Relaxed crystal structures

Y2I3 (C2/m), relaxed in vdW-DF3-opt2:
{"group": "C2/m", "cell": {"a": 18.034, "b": 4.023, "c": 11.429, "beta": 120.81}, "sites": [["Y", "4i", 0.0717, 0, 0.4532], ["Y", "4i", 0.3699, 0, 0.2221], ["I", "4i", 0.1611, 0, 0.0109], ["I", "4i", 0.2789, 0, 0.3841], ["I", "4i", 0.4552, 0, 0.7721]]}

Y2Br3 (C2/m), relaxed in vdW-DF3-opt2:
{"group": "C2/m", "cell": {"a": 16.129, "b": 3.887, "c": 10.561, "beta": 118.86}, "sites": [["Y", "4i", 0.0818, 0, 0.4498], ["Y", "4i", 0.3656, 0, 0.2125], ["Br", "4i", 0.1583, 0, 0.0126], ["Br", "4i", 0.2727, 0, 0.3821], ["Br", "4i", 0.4526, 0, 0.7727]]}

Sc2Cl3 (C2/m), relaxed in vdW-DF3-opt2:
{"group": "C2/m", "cell": {"a": 14.864, "b": 3.52, "c": 9.581, "beta": 119.17}, "sites": [["Sc", "4i", 0.0803, 0, 0.4517], ["Sc", "4i", 0.3657, 0, 0.2095], ["Cl", "4i", 0.1598, 0, 0.0082], ["Cl", "4i", 0.281, 0, 0.3828], ["Cl", "4i", 0.455, 0, 0.7645]]}

Sc2I3 (C2/m), relaxed in vdW-DF3-opt2:
{"group": "C2/m", "cell": {"a": 18.102, "b": 3.84, "c": 10.297, "beta": 110.81}, "sites": [["Sc", "4i", 0.0752, 0, 0.4678], ["Sc", "4i", 0.4266, 0, 0.2645], ["I", "4i", 0.1407, 0, -0.0482], ["I", "4i", 0.2989, 0, 0.3651], ["I", "4i", 0.4203, 0, 0.7531]]}

Sc2Br3 (C2/m), relaxed in vdW-DF3-opt2:
{"group": "C2/m", "cell": {"a": 16.579, "b": 3.626, "c": 9.682, "beta": 109.75}, "sites": [["Sc", "4i", 0.0812, 0, 0.4658], ["Sc", "4i", 0.4216, 0, 0.2494], ["Br", "4i", 0.1407, 0, -0.0415], ["Br", "4i", 0.2982, 0, 0.3665], ["Br", "4i", 0.419, 0, 0.7494]]}

Y2Cl3 (C2/m), relaxed in vdW-DF3-opt2:
{"group": "C2/m", "cell": {"a": 14.989, "b": 3.809, "c": 9.998, "beta": 117.62}, "sites": [["Y", "4i", 0.0888, 0, 0.4477], ["Y", "4i", 0.3627, 0, 0.2059], ["Cl", "4i", 0.1575, 0, 0.0124], ["Cl", "4i", 0.2704, 0, 0.3824], ["Cl", "4i", 0.4509, 0, 0.77]]}
